Relaxed crystal structures

NiNb2N3 (P63/mcm), relaxed in r2SCAN:
{"group": "P6_3/mcm", "cell": {"a": 5.188, "c": 10.447}, "sites": [["Nb", "6g", 0.6627, 0, 0.25], ["Nb", "2b", 0, 0, 0], ["Ni", "4d", "1/3", "2/3", 0], ["N", "12k", 0.3316, 0, 0.12]]}

Nb4VN6 (P-6c2), relaxed in r2SCAN:
{"group": "P-6c2", "cell": {"a": 5.173, "c": 10.241}, "sites": [["Nb", "6k", 0.6753, -0.0039, 0.25], ["V", "2c", "1/3", "2/3", 0], ["Nb", "2e", "2/3", "1/3", 0], ["N", "12l", 0.3436, 0.9967, 0.1208]]}

Nb4VN6 (P-31m), relaxed in r2SCAN:
{"group": "P-31m", "cell": {"a": 5.184, "c": 10.159}, "sites": [["Nb", "6k", 0.6772, 0, 0.2446], ["V", "2c", "1/3", "2/3", 0], ["Nb", "2d", "1/3", "2/3", 0.5], ["N", "6k", 0.3492, 0, 0.1165], ["N", "6k", 0.3404, 0, 0.377]]}

Nb4VN6 (P-6c2), relaxed in PBEsol:
{"group": "P-6c2", "cell": {"a": 5.137, "c": 10.118}, "sites": [["Nb", "6k", 0.6753, -0.0013, 0.25], ["V", "2c", "1/3", "2/3", 0], ["Nb", "2e", "2/3", "1/3", 0], ["N", "12l", 0.3385, 0.9938, 0.12]]}

Nb2VN3 (P63/mmc), relaxed in r2SCAN:
{"group": "P6_3/mmc", "cell": {"a": 2.965, "c": 16.134}, "sites": [["V", "2a", 0, 0, 0], ["Nb", "4f", "2/3", "1/3", 0.1611], ["N", "4f", "1/3", "2/3", 0.0772], ["N", "2c", "1/3", "2/3", 0.25]]}

Nb8V3N12 (R-3m), relaxed in r2SCAN:
{"group": "R-3m", "cell": {"a": 5.94, "c": 23.444}, "sites": [["V", "9e", 0.5, 0, 0], ["Nb", "18h", 0.1651, 0.8349, 0.1063], ["Nb", "6c", 0, 0, 0.2252], ["N", "18h", 0.828, 0.172, 0.0516], ["N", "6c", 0, 0, 0.3829], ["N", "9d", 0.5, 0, 0.5], ["N", "3b", 0, 0, 0.5]]}

Nb2VN3 (P-6m2), relaxed in r2SCAN:
{"group": "P-6m2", "cell": {"a": 2.945, "c": 16.363}, "sites": [["N", "1a", 0, 0, 0], ["V", "2h", "1/3", "2/3", 0.0771], ["N", "2i", "2/3", "1/3", 0.1531], ["Nb", "2g", 0, 0, 0.2361], ["N", "2i", "2/3", "1/3", 0.3248], ["Nb", "2g", 0, 0, 0.4119], ["N", "1f", "2/3", "1/3", 0.5]]}

Nb2VN3 (P63/mmc), relaxed in r2SCAN:
{"group": "P6_3/mmc", "cell": {"a": 2.967, "c": 32.205}, "sites": [["N", "2a", 0, 0, 0], ["V", "4f", "1/3", "2/3", 0.0348], ["N", "4f", "2/3", "1/3", 0.0741], ["Nb", "4e", 0, 0, 0.1162], ["N", "4f", "2/3", "1/3", 0.1611], ["Nb", "4e", 0, 0, 0.2053], ["N", "2d", "2/3", "1/3", 0.25]]}

Nb2VN3 (P-6m2), relaxed in r2SCAN:
{"group": "P-6m2", "cell": {"a": 2.938, "c": 24.582}, "sites": [["V", "1a", 0, 0, 0], ["N", "2h", "1/3", "2/3", 0.0507], ["V", "2i", "2/3", "1/3", 0.1005], ["N", "2g", 0, 0, 0.1513], ["Nb", "2h", "1/3", "2/3", 0.207], ["N", "2g", 0, 0, 0.2659], ["Nb", "2h", "1/3", "2/3", 0.3241], ["N", "2g", 0, 0, 0.3828], ["Nb", "2h", "1/3", "2/3", 0.4414], ["N", "1b", 0, 0, 0.5]]}

Nb2VN3 (P-3m1), relaxed in r2SCAN:
{"group": "P-3m1", "cell": {"a": 2.958, "c": 24.222}, "sites": [["V", "1a", 0, 0, 0], ["N", "2d", "1/3", "2/3", 0.0487], ["V", "2d", "2/3", "1/3", 0.0969], ["N", "2c", 0, 0, 0.1491], ["Nb", "2d", "1/3", "2/3", 0.2052], ["N", "2c", 0, 0, 0.265], ["Nb", "2d", "1/3", "2/3", 0.3238], ["N", "2c", 0, 0, 0.3831], ["Nb", "2d", "1/3", "2/3", 0.4423], ["N", "1b", 0, 0, 0.5]]}

Nb2VN3 (P-3m1), relaxed in PBEsol:
{"group": "P-3m1", "cell": {"a": 2.932, "c": 23.887}, "sites": [["V", "1a", 0, 0, 0], ["N", "2d", "1/3", "2/3", 0.0485], ["V", "2d", "2/3", "1/3", 0.0946], ["N", "2c", 0, 0, 0.1468], ["Nb", "2d", "1/3", "2/3", 0.203], ["N", "2c", 0, 0, 0.2632], ["Nb", "2d", "1/3", "2/3", 0.3226], ["N", "2c", 0, 0, 0.3823], ["Nb", "2d", "1/3", "2/3", 0.4421], ["N", "1b", 0, 0, 0.5]]}
